Relaxed structures from a DFT study of perovskite SrTiO3 with 1 La for Sr and 1 Al for Ti in 4 formula units; lowest arrangement found, (001) film at +3% biaxial strain

They can include metastable forms, forms that only their symmetry keeps from distorting, and reference structures, such as a clean host or a free molecule. Many lattices were held, and may come from another functional. Learned potentials proposed many of the starting structures, and made any amorphous part.

A crystal, started in the perovskite structure (1 Al, 1 La, 12 O, 3 Sr and 3 Ti atoms), relaxed in PBEsol while clamped as a (001) film:
20
Lattice="3.9756 3.9756 0 3.9756 -3.9756 0 -0.0048 0.0079 -7.5694" pbc="T T T"
O 3.84 -1.951 -5.837
O 1.773 -0.041 -5.822
Ti 1.96 1.81 -5.701
Ti 5.936 1.84 -5.718
O 5.891 -0.048 -5.515
O 3.832 1.784 -5.465
O 5.616 -2.142 -3.813
O 2.068 -1.851 -3.787
Sr 3.912 3.846 -3.768
La 3.953 -0.196 -3.73
O 5.823 -0.057 -2.095
O 3.867 1.866 -2.116
Ti 1.918 1.848 -1.903
Al 5.887 1.882 -1.917
O 3.868 -2.052 -1.782
O 1.91 -0.07 -1.812
Sr 3.944 -0.117 -0.063
Sr 3.899 3.875 -0.093
O 6.027 -1.88 -0.011
O 5.685 1.796 -0.039

A crystal, started in the perovskite structure (1 Al, 1 La, 12 O, 3 Sr and 3 Ti atoms), relaxed in r2SCAN+rVV10 while clamped as a (001) film:
20
Lattice="3.9812 3.9812 0 3.9812 -3.9812 0 -0.0024 0.0035 -7.5816" pbc="T T T"
O 3.852 -2 -5.831
O 1.828 -0.047 -5.813
Ti 1.96 1.82 -5.711
Ti 5.939 1.842 -5.73
O 5.869 -0.054 -5.545
O 3.843 1.828 -5.506
O 5.661 -2.143 -3.819
O 2.053 -1.888 -3.789
Sr 3.91 3.862 -3.771
La 3.94 -0.18 -3.733
O 5.833 -0.058 -2.078
O 3.878 1.87 -2.097
Ti 1.917 1.856 -1.904
Al 5.894 1.881 -1.918
O 3.872 -2.058 -1.805
O 1.915 -0.074 -1.831
Sr 3.941 -0.116 -0.058
Sr 3.905 3.875 -0.087
O 6.017 -1.904 -0.013
O 5.716 1.812 -0.044

A crystal, started in the perovskite structure (1 Al, 1 La, 12 O, 3 Sr and 3 Ti atoms), relaxed in LDA while clamped as a (001) film:
20
Lattice="3.9402 3.9402 0 3.9402 -3.9402 0 -0.0036 0.0062 -7.5022" pbc="T T T"
O 3.818 -1.988 -5.819
O 1.808 -0.056 -5.747
Ti 5.872 1.834 -5.67
Ti 1.931 1.816 -5.649
O 5.804 -0.065 -5.483
O 3.809 1.8 -5.397
O 5.549 -2.116 -3.779
O 2.082 -1.872 -3.753
La 3.898 -0.167 -3.701
Sr 3.867 3.827 -3.735
O 5.782 -0.065 -2.056
O 3.84 1.84 -2.122
Ti 1.89 1.847 -1.886
Al 5.829 1.871 -1.899
O 1.893 -0.078 -1.814
O 3.838 -2.035 -1.74
Sr 3.893 -0.105 -0.057
Sr 3.87 3.844 -0.085
O 5.611 1.792 -0.041
O 2.068 2.054 -0.011
